Relaxed structures: RaWF6

Films of RaWF6 with (11-20) faces were cut to different thicknesses. Each has the bulk's composition, and bare surfaces. Indices refer to the conventional cell of the ordered crystal (R-3m). The in-plane lattice was held at the bulk's, and all atoms relaxed.

RaWF6 (R-3m), relaxed in PBEsol (doubtful: it relaxed to a cell whose proportions differ from the given one's by over 8%):
{"group": "R-3m", "cell": {"a": 7.618, "c": 7.447}, "sites": [["F", "18h", 0.0978, 0.5489, 0.3283], ["Ra", "3a", 0, 0, 0], ["W", "3b", 0, 0, 0.5]]}

RaWF6 (R-3m), relaxed in r2SCAN+SOC (doubtful: it relaxed to a cell whose proportions differ from the given one's by over 8%):
{"group": "R-3m", "cell": {"a": 7.623, "c": 7.541}, "sites": [["F", "18h", 0.0993, 0.5497, 0.3284], ["Ra", "3a", 0, 0, 0], ["W", "3b", 0, 0, 0.5]]}

The (11-20) surface of RaWF6 (R-3m), 3.8 Å film, relaxed in r2SCAN:
8
Lattice="5.1028 -0.1812 0 -1.6373 6.3215 0 0 0 15.691" pbc="T T F"
F 3.702 0.658 6.469
F -0.237 5.483 6.469
W 2.551 -0.091 7.846
F 1.569 1.682 7.846
Ra -0.819 3.161 7.846
F 1.896 4.459 7.846
F 3.702 0.658 9.222
F -0.237 5.483 9.222

The (11-20) surface of RaWF6 (R-3m), 3.8 Å film, relaxed in PBEsol:
8
Lattice="5.0504 0 0 -1.3902 6.4853 0 0 0 15.691" pbc="T T F"
F 3.596 0.95 6.519
F 0.064 5.535 6.519
W 2.525 0 7.846
F 1.51 1.736 7.846
Ra -0.695 3.243 7.846
F 2.15 4.749 7.846
F 3.596 0.95 9.172
F 0.064 5.535 9.172

The (11-20) surface of RaWF6 (R-3m), 3.8 Å film, relaxed in r2SCAN+SOC:
8
Lattice="5.0686 0.0268 0 -1.3607 6.5428 0 0 0 15.691" pbc="T T F"
F 3.629 0.94 6.525
F 0.078 5.63 6.525
W 2.534 0.013 7.846
F 1.572 1.799 7.846
Ra -0.68 3.271 7.846
F 2.136 4.77 7.846
F 3.629 0.94 9.167
F 0.078 5.63 9.167

The (11-20) surface of RaWF6 (R-3m), 7.6 Å film, relaxed in r2SCAN:
16
Lattice="5.1028 -0.1812 0 -1.6373 6.3215 0 0 0 19.5" pbc="T T F"
F 3.755 0.45 6.339
F -0.29 5.691 6.339
W 2.551 -0.091 7.73
F 1.486 1.59 7.739
F 1.98 4.55 7.739
Ra -0.819 3.161 7.907
F 3.754 0.406 9.217
F -0.289 5.734 9.217
F 0.53 2.573 10.283
F 2.936 3.567 10.283
Ra 0 0 11.593
F 2.798 1.39 11.761
W 1.733 3.07 11.77
F 0.667 4.751 11.761
F 0.529 2.53 13.161
F 2.937 3.61 13.161

The (11-20) surface of RaWF6 (R-3m), 7.6 Å film, relaxed in PBEsol:
16
Lattice="5.0504 0 0 -1.3902 6.4853 0 0 0 19.5" pbc="T T F"
F 3.744 0.878 6.501
F -0.084 5.607 6.501
W 2.525 0 7.713
F 1.645 1.783 7.741
F 2.016 4.702 7.741
Ra -0.695 3.243 8.024
F 3.714 0.725 9.141
F -0.054 5.76 9.141
F 0.641 2.517 10.359
F 3.019 3.968 10.359
Ra 0 0 11.476
F 2.711 1.459 11.759
W 1.83 3.243 11.787
F 0.95 5.026 11.759
F 0.611 2.364 12.999
F 3.049 4.121 12.999

The (11-20) surface of RaWF6 (R-3m), 7.6 Å film, relaxed in r2SCAN+SOC:
16
Lattice="5.0686 0.0268 0 -1.3607 6.5428 0 0 0 19.5" pbc="T T F"
F 3.787 0.884 6.525
F -0.079 5.686 6.525
W 2.534 0.013 7.697
F 1.681 1.826 7.722
F 2.027 4.743 7.722
Ra -0.68 3.271 8.021
F 3.721 0.734 9.132
F -0.013 5.836 9.132
F 0.667 2.564 10.368
F 3.04 4.005 10.368
Ra 0 0 11.479
F 2.707 1.472 11.778
W 1.854 3.285 11.803
F 1 5.098 11.778
F 0.601 2.415 12.975
F 3.106 4.155 12.975

The (11-20) surface of RaWF6 (R-3m), 11.4 Å film, relaxed in r2SCAN:
24
Lattice="5.1028 -0.1812 0 -1.6373 6.3215 0 0 0 23.309" pbc="T T F"
F 3.749 0.464 6.304
F -0.284 5.676 6.304
W 2.551 -0.091 7.696
F 1.511 1.6 7.657
F 1.954 4.54 7.657
Ra -0.819 3.161 7.83
F 3.759 0.388 9.165
F -0.293 5.752 9.165
F 0.521 2.608 10.17
F 2.944 3.532 10.17
Ra 0 0 11.654
F 2.762 1.409 11.654
W 1.733 3.07 11.654
F 0.703 4.732 11.654
F 0.521 2.608 13.139
F 2.944 3.532 13.139
F 3.759 0.388 14.144
F -0.293 5.752 14.144
Ra -0.819 3.161 15.479
W 2.551 -0.091 15.613
F 1.511 1.6 15.652
F 1.954 4.54 15.652
F 3.749 0.464 17.005
F -0.284 5.676 17.005

The (11-20) surface of RaWF6 (R-3m), 11.4 Å film, relaxed in PBEsol:
24
Lattice="5.0504 0 0 -1.3902 6.4853 0 0 0 23.309" pbc="T T F"
F 3.741 0.846 6.501
F -0.081 5.64 6.501
W 2.525 0 7.736
F 1.669 1.795 7.751
F 1.991 4.69 7.751
Ra -0.695 3.243 8.002
F 3.714 0.705 9.146
F -0.053 5.78 9.146
F 0.54 2.52 10.327
F 3.12 3.965 10.327
Ra 0 0 11.654
F 2.62 1.445 11.654
W 1.83 3.243 11.654
F 1.04 5.04 11.654
F 0.54 2.52 12.982
F 3.12 3.965 12.982
F 3.714 0.705 14.163
F -0.053 5.78 14.163
Ra -0.695 3.243 15.307
W 2.525 0 15.573
F 1.669 1.795 15.558
F 1.991 4.69 15.558
F 3.741 0.846 16.808
F -0.081 5.64 16.808

The (11-20) surface of RaWF6 (R-3m), 11.4 Å film, relaxed in r2SCAN+SOC:
24
Lattice="5.0686 0.0268 0 -1.3607 6.5428 0 0 0 23.309" pbc="T T F"
F 3.781 0.854 6.538
F -0.074 5.715 6.538
W 2.534 0.013 7.734
F 1.709 1.836 7.752
F 1.999 4.733 7.752
Ra -0.68 3.271 8.033
F 3.718 0.706 9.155
F -0.01 5.864 9.155
F 0.522 2.51 10.365
F 3.186 4.06 10.365
Ra 0 0 11.654
F 2.669 1.529 11.654
W 1.854 3.285 11.654
F 1.039 5.041 11.654
F 0.522 2.51 12.944
F 3.186 4.06 12.944
F 3.718 0.706 14.154
F -0.01 5.864 14.154
Ra -0.68 3.271 15.276
W 2.534 0.013 15.575
F 1.709 1.836 15.557
F 1.999 4.733 15.557
F 3.781 0.854 16.77
F -0.074 5.715 16.77
